Relaxed structures: I4/mcm Nb5Ge3(101) on P-6m2 WC(11-20)

1 cell of Nb5Ge3(101) on 4 of WC(11-20), with [1-1-1] along [1-102]; the film is strained by −0.4% and −1.0% in the plane and +0.7% along its normal. The learned potential PET-MAD placed the film on the substrate, for up to three pairs of terminations. DFT then relaxed up to 6 Å on each side of the interface, with the rest of the substrate held and the rest of the film rigid, and the same atoms of each slab alone.

The interface (32 C, 18 Ge, 30 Nb and 32 W atoms), relaxed in r2SCAN+rVV10:
112
Lattice="5.6658 5.0315 0 -5.6658 5.0315 0 0 0 38.4" pbc="T T F"
W 0 2.423 7.093
C -4.248 5.992 7.126
C -1.415 5.992 7.126
C 1.417 5.992 7.126
C 4.25 5.992 7.126
W -2.833 7.454 7.093
W 0 7.454 7.093
W 2.833 7.454 7.093
W 0.001 0.006 8.39
C -1.417 3.365 8.421
C 1.415 3.365 8.421
W -2.832 5.037 8.39
W 0.001 5.037 8.39
W 2.834 5.037 8.39
C -1.417 8.396 8.421
C 1.415 8.396 8.421
W -2.833 2.526 9.891
W 0 2.526 9.891
W 2.833 2.526 9.891
C -4.251 5.867 9.891
C -1.418 5.867 9.891
C 1.415 5.867 9.891
C 4.248 5.867 9.891
W 0 7.557 9.891
C -1.419 3.351 11.34
C 1.414 3.351 11.34
W -5.665 5.031 11.336
W -2.832 5.031 11.336
W 0.001 5.031 11.336
W 2.834 5.031 11.336
C -1.419 8.382 11.34
C 1.414 8.382 11.34
W -2.835 2.517 12.804
W -0.003 2.514 12.787
C -4.25 5.869 12.785
C -1.415 5.874 12.782
C 1.421 5.877 12.786
C 4.247 5.872 12.792
W -2.83 7.544 12.786
W 0.003 7.55 12.801
C -1.429 3.347 14.249
C 1.42 3.353 14.212
W -2.835 5.026 14.24
W 0.002 5.034 14.212
W 2.839 5.037 14.242
W 0.001 10.054 14.242
C -1.406 8.392 14.252
C 1.423 8.384 14.275
W -0.011 2.503 15.674
C -4.258 5.863 15.694
C -1.407 5.868 15.684
C 1.438 5.896 15.69
C 4.225 5.868 15.745
W -2.816 7.539 15.666
W -2.826 2.52 15.785
W 0.002 7.559 15.75
C 1.44 3.478 16.8
W -0.003 4.949 17.006
W -2.788 5.011 17.126
W -0.028 10.015 17.127
C -1.406 3.43 17.162
W 2.807 4.988 17.159
C -1.418 8.381 17.252
C 1.392 8.456 17.254
Nb 1.529 2.237 18.348
Nb 0.087 7.156 18.599
Ge -0.741 1.241 19.363
Nb -1.242 3.829 19.402
Nb -4.328 4.521 19.442
Ge 1.259 4.766 19.408
Nb 3.844 3.834 19.61
Ge -2.195 6.261 20.052
Nb 2.578 6.903 20.469
Nb 1.233 2.414 21.166
Ge 0.388 8.006 21.503
Nb -0.079 5.393 21.708
Ge 2.493 4.625 21.835
Nb -3.215 4.626 21.855
Nb 5.08 5.396 22.042
Ge -1.13 2.982 22.285
Nb -1.917 7.431 22.705
Nb 2.354 6.852 23.371
Ge -4.103 6.283 23.791
Nb 1.039 3.865 24.04
Nb -2.045 4.624 24.175
Ge 3.62 4.628 24.177
Nb 0.538 8.896 24.311
Ge 0.027 6.293 24.565
Nb -0.78 1.836 24.98
Nb -2.159 7.42 25.674
Ge -2.967 2.964 26.088
Nb 2.185 5.392 26.345
Nb -0.892 4.62 26.484
Ge 4.78 4.638 26.467
Nb -3.972 5.392 26.618
Ge 1.169 2.952 26.858
Nb 0.355 7.417 27.271
Nb -0.997 1.811 28.011
Ge -1.861 6.29 28.34
Nb 3.355 3.866 28.599
Nb 0.27 4.614 28.798
Ge 0.304 9.647 28.771
Nb -2.82 3.855 28.914
Ge 2.288 6.279 29.129
Nb 1.513 1.845 29.703
Nb 0.07 7.352 30.207
Ge -0.784 2.926 30.584
Nb 4.399 5.328 30.753
Nb -1.74 5.416 31
Ge -4.331 4.553 31.137
Nb 1.343 4.626 31.074
Ge -2.278 8.018 31.335

The strained slab of I4/mcm Nb5Ge3(101) alone (18 Ge and 30 Nb atoms), relaxed in r2SCAN+rVV10:
48
Lattice="5.6658 5.0315 0 -5.6658 5.0315 0 0 0 25.92" pbc="T T F"
Nb 1.601 2.23 6.52
Nb 0.208 6.968 7.073
Ge -0.686 1.212 7.234
Ge 1.458 4.667 7.245
Nb -1.092 3.833 7.646
Nb -4.383 4.483 7.558
Nb 4.007 3.872 7.951
Ge -2.168 6.248 8.038
Nb 2.651 6.829 8.473
Nb 1.275 2.408 9.107
Ge 0.494 7.989 9.63
Nb -0.022 5.357 9.722
Nb -3.143 4.62 9.894
Ge 2.494 4.615 9.938
Nb 5.103 5.367 10.135
Ge -1.077 2.95 10.343
Nb -1.863 7.407 10.771
Nb 2.408 6.84 11.459
Ge -4.052 6.255 11.854
Nb 1.084 3.83 12.114
Nb -2 4.588 12.249
Ge 3.665 4.593 12.251
Nb 0.583 8.861 12.385
Ge 0.072 6.257 12.639
Nb -0.736 1.8 13.054
Nb -2.115 7.384 13.748
Ge -2.922 2.928 14.162
Nb 2.23 5.356 14.419
Ge 4.825 4.602 14.541
Nb -0.847 4.584 14.558
Nb -3.927 5.356 14.693
Ge 1.214 2.916 14.932
Nb 0.4 7.381 15.345
Nb -0.952 1.775 16.085
Ge -1.816 6.254 16.414
Nb 3.4 3.831 16.674
Ge 0.349 9.611 16.846
Nb 0.315 4.579 16.872
Nb -2.775 3.819 16.988
Ge 2.333 6.243 17.203
Nb 1.558 1.809 17.777
Nb 0.114 7.316 18.281
Ge -0.74 2.89 18.658
Nb 4.443 5.292 18.827
Nb 1.388 4.59 19.148
Nb -1.695 5.38 19.073
Ge -4.287 4.517 19.21
Ge -2.233 7.982 19.41

The interface (32 C, 18 Ge, 30 Nb and 32 W atoms), relaxed in r2SCAN+rVV10:
112
Lattice="5.6658 5.0315 0 -5.6658 5.0315 0 0 0 38.4" pbc="T T F"
W 0 2.423 6.963
C -4.248 5.992 6.996
C -1.415 5.992 6.996
C 1.417 5.992 6.996
C 4.25 5.992 6.996
W -2.833 7.454 6.963
W 0 7.454 6.963
W 2.833 7.454 6.963
W 0.001 0.006 8.26
C -1.417 3.365 8.291
C 1.415 3.365 8.291
W -2.832 5.037 8.26
W 0.001 5.037 8.26
W 2.834 5.037 8.26
C -1.417 8.396 8.291
C 1.415 8.396 8.291
W -2.833 2.526 9.761
W 0 2.526 9.761
W 2.833 2.526 9.761
C -4.251 5.867 9.761
C -1.418 5.867 9.761
C 1.415 5.867 9.761
C 4.248 5.867 9.761
W 0 7.557 9.761
C -1.419 3.351 11.21
C 1.414 3.351 11.21
W -5.665 5.031 11.205
W -2.832 5.031 11.205
W 0.001 5.031 11.205
W 2.834 5.031 11.205
C -1.419 8.382 11.21
C 1.414 8.382 11.21
W 0 2.518 12.667
W 2.831 2.518 12.67
C -4.25 5.879 12.651
C -1.417 5.876 12.654
C 1.416 5.873 12.656
C 4.247 5.873 12.657
W -0.003 7.548 12.659
W 2.832 7.546 12.662
W -0.006 0.006 14.091
C -1.422 3.351 14.124
C 1.418 3.358 14.134
W -2.83 5.038 14.1
W 0.001 5.033 14.1
W 2.828 5.03 14.116
C -1.424 8.388 14.132
C 1.418 8.387 14.101
W -2.831 2.516 15.568
W 0.005 2.537 15.61
W 2.835 2.52 15.617
C -4.213 5.886 15.553
C -1.444 5.868 15.575
C 1.417 5.888 15.559
C 4.217 5.873 15.58
W -0.002 7.562 15.568
C 1.367 8.494 16.797
W -0.015 0.018 16.884
W -0.013 5.062 16.948
C -1.359 3.4 16.981
W -2.853 4.977 16.985
C 1.42 3.391 17.085
W 2.786 5.014 17.054
C -1.369 8.476 17.161
Ge 3.171 7.171 18.514
Nb -2.535 7.31 18.522
Nb 0.571 7.804 18.62
Nb 0.033 2.841 18.724
Ge -4.404 5.502 18.98
Ge -0.4 5.448 19.407
Nb 4.407 4.895 19.454
Nb -2.597 4.28 20.372
Ge 2.253 3.801 20.714
Ge -1.33 2.065 21.01
Nb 1.749 6.411 21.04
Nb -1.41 7.163 21.053
Nb 1.26 1.389 21.359
Ge 0.694 8.819 21.498
Nb -0.078 4.329 21.919
Nb 4.185 4.917 22.573
Ge -2.271 5.479 23.014
Nb -2.807 2.865 23.246
Ge -0.248 2.123 23.42
Nb -0.214 7.16 23.379
Nb 2.373 2.886 23.547
Ge 1.85 5.482 23.801
Nb -4.624 4.906 24.215
Nb -0.337 4.355 24.91
Ge -1.144 8.811 25.323
Nb 4.008 6.382 25.581
Ge 0.924 2.115 25.712
Nb 0.925 7.142 25.712
Nb -2.162 6.384 25.849
Ge -2.67 3.779 26.102
Nb 2.189 4.359 26.49
Nb -4.85 4.911 27.222
Ge 0.002 5.49 27.585
Nb -0.507 2.893 27.848
Ge 2.105 2.136 28.012
Nb 2.079 7.153 28.035
Nb -1.039 7.905 28.21
Ge 4.122 5.508 28.32
Nb -2.329 4.968 28.854
Nb 1.955 4.363 29.468
Ge 1.131 8.768 29.919
Nb 0.611 1.377 30.017
Nb 0.012 6.384 30.279
Nb 3.323 7.076 30.382
Ge -0.39 3.778 30.677
Ge -2.516 7.256 30.723
Nb 4.417 4.477 30.837
Nb -2.666 4.825 31.453

The strained slab of I4/mcm Nb5Ge3(101) alone (18 Ge and 30 Nb atoms), relaxed in r2SCAN+rVV10:
48
Lattice="5.6658 5.0315 0 -5.6658 5.0315 0 0 0 25.92" pbc="T T F"
Ge -4.591 5.541 6.52
Ge 3.14 7.101 6.634
Nb -2.585 7.21 6.735
Nb 0.622 7.958 6.818
Nb 0.073 2.872 7.119
Ge -0.449 5.525 7.156
Nb 4.383 4.891 7.68
Nb -2.68 4.39 8.151
Ge 2.191 3.782 8.743
Nb 1.627 6.403 8.911
Ge -1.495 2.147 9.039
Nb -1.447 7.151 9.025
Nb 1.117 1.373 9.223
Ge 0.667 8.818 9.488
Nb -0.181 4.371 9.847
Nb 4.13 4.931 10.562
Ge -2.355 5.503 10.968
Nb -2.88 2.9 11.217
Ge -0.304 2.15 11.367
Nb -0.295 7.17 11.358
Nb 2.297 2.892 11.522
Ge 1.785 5.504 11.764
Nb -4.688 4.929 12.178
Nb -0.401 4.377 12.873
Ge -1.209 8.833 13.286
Nb 3.943 6.404 13.543
Ge 0.859 2.137 13.675
Nb 0.861 7.164 13.675
Nb -2.227 6.406 13.812
Ge -2.735 3.801 14.065
Nb 2.124 4.382 14.453
Nb -4.914 4.933 15.185
Ge -0.062 5.513 15.548
Nb -0.571 2.916 15.811
Ge 2.041 2.158 15.975
Nb 2.014 7.175 15.998
Nb -1.104 7.927 16.173
Ge 4.057 5.53 16.283
Nb -2.393 4.99 16.817
Nb 1.89 4.386 17.431
Ge 1.067 8.79 17.882
Nb 0.547 1.399 17.98
Nb -0.053 6.406 18.242
Nb 3.258 7.098 18.345
Ge -0.454 3.8 18.64
Ge -2.581 7.278 18.686
Nb 4.352 4.5 18.8
Nb -2.731 4.847 19.416

The interface (32 C, 18 Ge, 30 Nb and 32 W atoms), relaxed in r2SCAN+rVV10:
112
Lattice="5.6658 5.0315 0 -5.6658 5.0315 0 0 0 38.4" pbc="T T F"
W 0 2.423 7.192
C -4.248 5.992 7.225
C -1.415 5.992 7.225
C 1.417 5.992 7.225
C 4.25 5.992 7.225
W -2.833 7.454 7.192
W 0 7.454 7.192
W 2.833 7.454 7.192
W 0.001 0.006 8.489
C -1.417 3.365 8.521
C 1.415 3.365 8.521
W -2.832 5.037 8.489
W 0.001 5.037 8.489
W 2.834 5.037 8.489
C -1.417 8.396 8.521
C 1.415 8.396 8.521
W -2.833 2.526 9.99
W 0 2.526 9.99
W 2.833 2.526 9.99
C -4.251 5.867 9.99
C -1.418 5.867 9.99
C 1.415 5.867 9.99
C 4.248 5.867 9.99
W 0 7.557 9.99
C -1.419 3.351 11.439
C 1.414 3.351 11.439
W -5.665 5.031 11.435
W -2.832 5.031 11.435
W 0.001 5.031 11.435
W 2.834 5.031 11.435
C -1.419 8.382 11.439
C 1.414 8.382 11.439
W -2.832 2.515 12.894
W -0.001 2.515 12.902
W 2.83 2.517 12.892
C -4.253 5.877 12.883
C -1.415 5.873 12.88
C 1.419 5.874 12.883
C 4.25 5.877 12.887
W 0 7.548 12.891
W -0.005 0.011 14.345
W -2.831 5.029 14.312
W 0.003 5.025 14.327
W 2.832 5.037 14.332
C -1.409 8.386 14.343
C 1.409 8.383 14.344
C -1.412 3.354 14.366
C 1.411 3.354 14.36
W -2.827 2.528 15.832
W 2.828 2.528 15.807
C -4.301 5.88 15.797
C -1.39 5.881 15.766
C 1.424 5.889 15.78
C 4.269 5.872 15.837
W -0.004 7.556 15.8
W -0.002 2.517 15.874
W -2.832 5.038 17.082
C -1.459 8.465 17.102
C 1.449 8.467 17.117
W 0.044 5.016 17.217
W 2.788 5.013 17.176
C 1.438 3.347 17.331
W -0.001 10.015 17.255
C -1.434 3.419 17.409
Nb 0.045 2.519 18.899
Nb -2.493 7.754 18.854
Nb 2.479 7.754 18.877
Ge 0.01 7.008 19.084
Ge -3.962 5.512 19.302
Ge 4.019 5.513 19.304
Nb -1.459 4.824 19.413
Nb 1.54 4.946 20.077
Nb 0.134 9.277 20.85
Nb 1.523 2.031 21.414
Ge -0.398 3.766 21.497
Ge 1.562 7.175 21.48
Nb -0.999 6.472 21.63
Nb 4.108 6.409 21.765
Ge 3.486 3.79 22.007
Nb -2.886 4.357 22.382
Nb 1.4 4.959 23.114
Ge -5.084 5.489 23.461
Nb 0.084 7.902 23.767
Ge 2.641 7.148 23.899
Nb -3.024 7.153 23.897
Nb -0.441 2.88 24.032
Ge -0.952 5.484 24.287
Nb 3.906 4.909 24.702
Nb -3.138 4.357 25.396
Ge 1.72 3.782 25.81
Nb 1.206 6.385 26.067
Ge -1.877 2.117 26.198
Nb -1.876 7.144 26.198
Nb 0.702 1.355 26.336
Ge 0.177 8.82 26.593
Nb -0.628 4.368 26.978
Nb 3.683 4.93 27.736
Ge -2.835 5.512 28.069
Nb 2.34 7.939 28.3
Ge -0.694 2.145 28.488
Nb -0.738 7.178 28.568
Nb 1.841 2.909 28.707
Ge 1.295 5.528 28.786
Nb -5.151 4.973 29.384
Nb -0.868 4.379 29.927
Ge 4.012 3.812 30.466
Nb 3.4 6.448 30.47
Nb -2.769 6.463 30.743
Nb 0.518 7.026 30.884
Ge 0.319 2.134 31.027
Ge -3.257 3.824 30.974
Nb 1.565 4.428 31.267

The strained slab of I4/mcm Nb5Ge3(101) alone (18 Ge and 30 Nb atoms), relaxed in r2SCAN+rVV10:
48
Lattice="5.6658 5.0315 0 -5.6658 5.0315 0 0 0 25.6" pbc="T T F"
Nb -0.834 4.866 6.573
Ge 4.038 5.434 6.833
Ge 0.434 7.165 6.751
Nb 0.222 2.284 6.938
Nb -2.14 7.802 7.087
Nb -2.636 2.787 7.375
Ge -3.287 5.425 7.354
Nb 1.626 4.901 7.892
Nb 0.245 9.313 8.444
Ge -0.522 3.748 9.061
Nb 1.502 2.07 9.24
Nb -1.066 6.365 9.15
Ge 1.448 7.114 9.331
Nb 4.074 6.367 9.531
Ge 3.575 3.749 9.746
Nb -2.92 4.318 10.131
Nb 1.391 4.897 10.856
Ge -5.091 5.489 11.219
Nb 0.051 7.92 11.503
Nb -3.038 7.155 11.643
Ge 2.627 7.151 11.645
Nb -0.455 2.883 11.778
Ge -0.966 5.487 12.033
Nb 3.892 4.911 12.447
Nb -3.153 4.36 13.142
Ge 1.706 3.784 13.556
Nb 1.192 6.387 13.813
Ge -1.892 2.119 13.944
Nb -1.891 7.147 13.944
Nb 0.688 1.358 14.082
Ge 0.163 8.823 14.339
Nb -0.643 4.37 14.723
Nb 3.669 4.933 15.482
Ge -2.849 5.514 15.815
Nb 2.326 7.941 16.046
Ge -0.708 2.148 16.234
Nb -0.752 7.181 16.314
Nb 1.827 2.912 16.453
Ge 1.281 5.531 16.531
Nb -5.165 4.975 17.13
Nb -0.882 4.382 17.673
Ge 3.998 3.815 18.212
Nb 3.385 6.45 18.216
Nb -2.784 6.465 18.489
Nb 0.503 7.029 18.63
Ge -3.271 3.826 18.72
Ge 0.305 2.136 18.773
Nb 1.551 4.431 19.013
